Relaxed surfaces of Sr4As2O (I4/mmm)

Miller indices refer to the conventional cell with roughly a = 4.9 Å, c = 16.4 Å. A slab's termination, or an adsorbate's site, needn't be the most stable one. Unless it was free, the lattice is the bulk crystal's, which may come from another functional.

A (001) slab (4 As, 2 O and 8 Sr atoms), relaxed in r2SCAN:
14
Lattice="4.8475 0 0 0 4.8475 0 0 0 29.245" pbc="T T F"
Sr 0 0 7.765
As 2.424 2.424 8.272
O 0 0 10.325
Sr 2.424 0 10.471
Sr 0 2.424 10.471
As 2.424 2.424 12.755
Sr 0 0 13.387
Sr 2.424 2.424 15.858
As 0 0 16.49
Sr 2.424 0 18.774
Sr 0 2.424 18.774
O 2.424 2.424 18.92
As 0 0 20.973
Sr 2.424 2.424 21.48

A (110) slab (8 As, 4 O and 16 Sr atoms), relaxed in r2SCAN:
28
Lattice="6.8555 0 0 -3.4277 8.1783 0 0 0 29.1109" pbc="T T F"
Sr 2.067 0 8.011
O 0.178 0 9.364
As 3.253 2.314 9.581
As -0.175 5.864 9.581
Sr -0.027 2.8 9.692
Sr 3.4 5.378 9.692
Sr 4.979 0 10.758
Sr 1.575 0 11.35
O 3.473 0 12.825
As -0.029 2.251 12.866
Sr 3.447 2.79 12.877
Sr 0.019 5.389 12.877
As 3.399 5.928 12.866
Sr 5.292 0 14.379
Sr 1.864 0 14.732
As 3.399 2.251 16.245
Sr 0.019 2.79 16.234
Sr 3.447 5.389 16.234
As -0.029 5.928 16.245
O 0.045 0 16.286
Sr 5.002 0 17.761
Sr 1.552 0 18.353
Sr 3.4 2.8 19.419
Sr -0.027 5.378 19.419
As -0.175 2.314 19.53
As 3.253 5.864 19.53
O 3.605 0 19.747
Sr 5.494 0 21.1

A (101) slab (12 As, 6 O and 24 Sr atoms), relaxed in r2SCAN:
42
Lattice="4.8475 0 0 0 17.0598 0 0 0 29.3432" pbc="T T F"
Sr 2.424 16.823 7.711
O 0 0.338 7.848
Sr 0 2.481 8.985
Sr 2.424 11.32 9.126
As 2.424 14.193 9.595
As 0 5.445 9.703
Sr 2.424 7.413 9.712
Sr 0 16.103 9.961
As 0 9.989 10.532
As 2.424 1.319 10.664
Sr 2.424 4.339 11.605
Sr 0 12.989 11.785
Sr 0 7.176 12.223
O 2.424 7.245 12.212
O 0 15.588 12.407
Sr 2.424 15.673 12.405
Sr 2.424 9.787 13.084
Sr 0 1.275 13.183
As 0 4.299 14.079
As 2.424 12.82 14.125
Sr 2.424 6.454 14.562
Sr 0 15.004 14.781
As 0 8.638 15.218
As 2.424 0.099 15.264
Sr 2.424 3.122 16.16
Sr 0 11.67 16.259
Sr 0 5.784 16.938
O 2.424 5.87 16.936
O 0 14.212 17.132
Sr 2.424 14.281 17.12
Sr 2.424 8.468 17.558
Sr 0 0.058 17.738
As 0 3.079 18.679
As 2.424 11.469 18.811
Sr 2.424 5.354 19.382
Sr 0 14.044 19.631
As 2.424 16.013 19.64
As 0 7.264 19.748
Sr 0 10.137 20.217
Sr 2.424 1.917 20.359
O 2.424 4.059 21.495
Sr 0 4.634 21.632

A (103) slab (16 As, 8 O and 32 Sr atoms), relaxed in r2SCAN:
56
Lattice="9.6951 0 0 -2.4238 10.9433 0 0 0 29.8909" pbc="T T F"
Sr 0.06 1.777 7.818
Sr 0.064 5.346 8.318
Sr 4.862 4.768 8.376
As 7.485 3.32 9.016
As 2.289 3.273 9.109
Sr 7.098 0.152 9.424
O -0.015 0.267 9.503
Sr 0.147 10.925 9.531
O 4.852 0.184 9.907
As 4.847 7.32 9.956
As 0.005 7.64 10.012
Sr 7.177 9.167 10.963
Sr 2.529 9.067 11.096
Sr 7.29 5.546 11.409
Sr 0.014 1.945 11.507
Sr 2.436 5.477 11.459
Sr 4.802 1.865 11.609
As 7.302 0.037 12.75
As 2.382 0.07 12.8
O 7.273 7.7 13.046
Sr -0.008 7.822 13.103
O 2.427 7.712 13.156
Sr 4.863 7.709 13.154
As 0.004 4.411 13.497
As 4.848 4.408 13.506
Sr 7.325 6.119 14.926
Sr 2.426 9.831 14.923
Sr 7.274 9.882 14.856
Sr 2.422 2.342 15.035
Sr 7.269 2.393 14.968
Sr 2.37 6.105 14.965
As -0.004 7.813 16.394
As 4.847 7.816 16.385
Sr 4.833 4.514 16.736
O 7.268 4.512 16.735
Sr 0.008 4.402 16.788
O 2.423 4.524 16.845
As 0.042 1.211 17.09
As 4.817 1.243 17.141
Sr 4.893 10.359 18.282
Sr 7.259 6.746 18.432
Sr -0.014 10.278 18.384
Sr 2.406 6.678 18.482
Sr 7.166 3.157 18.795
Sr 2.518 3.057 18.928
As -0.005 4.584 19.879
As 4.848 4.903 19.935
O 7.267 1.096 19.984
O 2.438 1.014 20.388
Sr -0.147 1.299 20.36
Sr 5.021 1.128 20.467
As 7.406 8.951 20.782
As 2.21 8.904 20.875
Sr 4.833 7.456 21.515
Sr -0.064 6.878 21.573
Sr -0.06 10.447 22.073
